Relaxed surfaces of Sb2NiPr (P4/nmm)

Miller indices refer to the conventional cell with roughly a = 4.4 Å, c = 9.8 Å. A slab's termination, or an adsorbate's site, needn't be the most stable one. Unless it was free, the lattice is the bulk crystal's, which may come from another functional.

A (101) slab (4 Ni, 4 Pr and 8 Sb atoms), relaxed in RPBE:
16
Lattice="4.4596 0 0 0 10.9288 0 0 0 22.7294" pbc="T T F"
Sb 3.345 2.436 7.642
Sb 3.345 8.469 8.283
Ni 1.115 3.084 8.628
Pr 1.115 0.236 9.26
Pr 3.345 5.314 9.414
Sb 1.115 7.882 10.157
Ni 3.345 2.35 10.273
Sb 1.115 3.505 11.084
Sb 3.345 0.145 11.645
Ni 1.115 1.3 12.457
Sb 3.345 6.696 12.572
Pr 1.115 9.264 13.315
Pr 3.345 3.414 13.47
Ni 3.345 0.565 14.102
Sb 1.115 6.11 14.446
Sb 1.115 1.214 15.087

A (101) slab with C added as an adsorbate (1 C, 8 Ni, 8 Pr and 16 Sb atoms), relaxed in RPBE with the first 16 atoms held:
33
Lattice="8.9192 0 0 0 10.9288 0 0 0 22.7294" pbc="T T F"
Sb 3.345 2.436 6.392
Sb 7.804 2.436 6.392
Sb 3.345 8.469 7.033
Sb 7.804 8.469 7.033
Ni 1.115 3.084 7.378
Ni 5.575 3.084 7.378
Pr 1.115 0.236 8.01
Pr 5.575 0.236 8.01
Pr 3.345 5.314 8.164
Pr 7.804 5.314 8.164
Sb 1.115 7.882 8.907
Sb 5.575 7.882 8.907
Ni 3.345 2.35 9.023
Ni 7.804 2.35 9.023
Sb 1.115 3.505 9.834
Sb 5.575 3.505 9.834
Sb 3.316 0.185 10.487
Sb 7.833 0.185 10.487
Ni 5.575 1.293 10.996
Sb 3.36 6.7 11.318
Sb 7.789 6.7 11.318
Ni 1.115 1.38 11.448
Pr 1.115 9.136 11.934
Pr 5.575 9.333 12.075
Pr 3.429 3.484 12.227
Pr 7.72 3.484 12.227
Ni 3.006 0.61 13.033
Ni 8.143 0.61 13.033
C 1.115 0.348 13.129
Sb 1.115 6.105 13.195
Sb 5.575 6.179 13.209
Sb 5.575 1.259 13.643
Sb 1.115 2.175 14.291

A (101) slab with CH3 added as an adsorbate (1 C, 3 H, 8 Ni, 8 Pr and 16 Sb atoms), relaxed in RPBE with the first 16 atoms held:
36
Lattice="8.9192 0 0 0 10.9288 0 0 0 22.7294" pbc="T T F"
Sb 3.345 2.436 6.392
Sb 7.804 2.436 6.392
Sb 3.345 8.469 7.033
Sb 7.804 8.469 7.033
Ni 1.115 3.084 7.378
Ni 5.575 3.084 7.378
Pr 1.115 0.236 8.01
Pr 5.575 0.236 8.01
Pr 3.345 5.314 8.164
Pr 7.804 5.314 8.164
Sb 1.115 7.882 8.907
Sb 5.575 7.882 8.907
Ni 3.345 2.35 9.023
Ni 7.804 2.35 9.023
Sb 1.115 3.505 9.834
Sb 5.575 3.505 9.834
Sb 7.804 0.109 10.387
Sb 3.345 0.231 10.478
Ni 1.068 1.296 11.174
Ni 5.621 1.296 11.174
Sb 3.345 6.648 11.298
Sb 7.804 6.728 11.317
Pr 3.345 3.339 12.239
Pr 7.804 3.471 12.184
Pr 1.219 9.265 12.158
Pr 5.47 9.265 12.158
Ni 7.804 0.605 12.823
Ni 3.345 0.193 13.073
Sb 1.102 6.056 13.16
Sb 5.587 6.056 13.16
Sb 1.1 1.363 13.753
Sb 5.589 1.363 13.753
C 3.345 9.436 14.207
H 2.486 8.722 14.279
H 4.203 8.722 14.279
H 3.345 9.951 15.181

A (101) slab with CH3 added as an adsorbate (1 C, 3 H, 8 Ni, 8 Pr and 16 Sb atoms), relaxed in RPBE with the first 16 atoms held:
36
Lattice="8.9192 0 0 0 10.9288 0 0 0 22.7294" pbc="T T F"
Sb 3.345 2.436 6.392
Sb 7.804 2.436 6.392
Sb 3.345 8.469 7.033
Sb 7.804 8.469 7.033
Ni 1.115 3.084 7.378
Ni 5.575 3.084 7.378
Pr 1.115 0.236 8.01
Pr 5.575 0.236 8.01
Pr 3.345 5.314 8.164
Pr 7.804 5.314 8.164
Sb 1.115 7.882 8.907
Sb 5.575 7.882 8.907
Ni 3.345 2.35 9.023
Ni 7.804 2.35 9.023
Sb 1.115 3.505 9.834
Sb 5.575 3.505 9.834
Sb 3.296 0.17 10.42
Sb 7.853 0.17 10.42
Ni 5.575 1.26 11.17
Sb 3.344 6.717 11.319
Sb 7.805 6.717 11.319
Ni 1.115 1.428 11.428
Pr 1.115 9.212 12.018
Pr 5.575 9.337 12.085
Pr 3.401 3.432 12.195
Pr 7.749 3.432 12.195
Ni 3.358 0.637 12.882
Ni 7.791 0.637 12.883
Sb 1.114 6.115 13.198
Sb 5.575 6.164 13.188
Sb 5.575 1.366 13.818
Sb 1.115 0.802 14.005
H 1.085 3.11 15.583
C 1.118 2.046 15.843
H 0.232 1.766 16.425
H 2.038 1.814 16.394

A (101) slab (8 Ni, 8 Pr and 16 Sb atoms), relaxed in RPBE with the first 16 atoms held:
32
Lattice="8.9192 0 0 0 10.9288 0 0 0 22.7294" pbc="T T F"
Sb 3.345 2.436 6.392
Sb 7.804 2.436 6.392
Sb 3.345 8.469 7.033
Sb 7.804 8.469 7.033
Ni 1.115 3.084 7.378
Ni 5.575 3.084 7.378
Pr 1.115 0.236 8.01
Pr 5.575 0.236 8.01
Pr 3.345 5.314 8.164
Pr 7.804 5.314 8.164
Sb 1.115 7.882 8.907
Sb 5.575 7.882 8.907
Ni 3.345 2.35 9.023
Ni 7.804 2.35 9.023
Sb 1.115 3.505 9.834
Sb 5.575 3.505 9.834
Sb 7.804 0.149 10.395
Sb 3.345 0.151 10.396
Ni 1.114 1.304 11.203
Ni 5.576 1.304 11.203
Sb 3.345 6.695 11.327
Sb 7.804 6.696 11.327
Pr 1.115 9.273 12.075
Pr 5.574 9.273 12.075
Pr 3.345 3.406 12.223
Pr 7.804 3.407 12.223
Ni 3.345 0.558 12.854
Ni 7.804 0.561 12.853
Sb 1.115 6.113 13.197
Sb 5.575 6.113 13.197
Sb 1.115 1.215 13.835
Sb 5.575 1.215 13.835
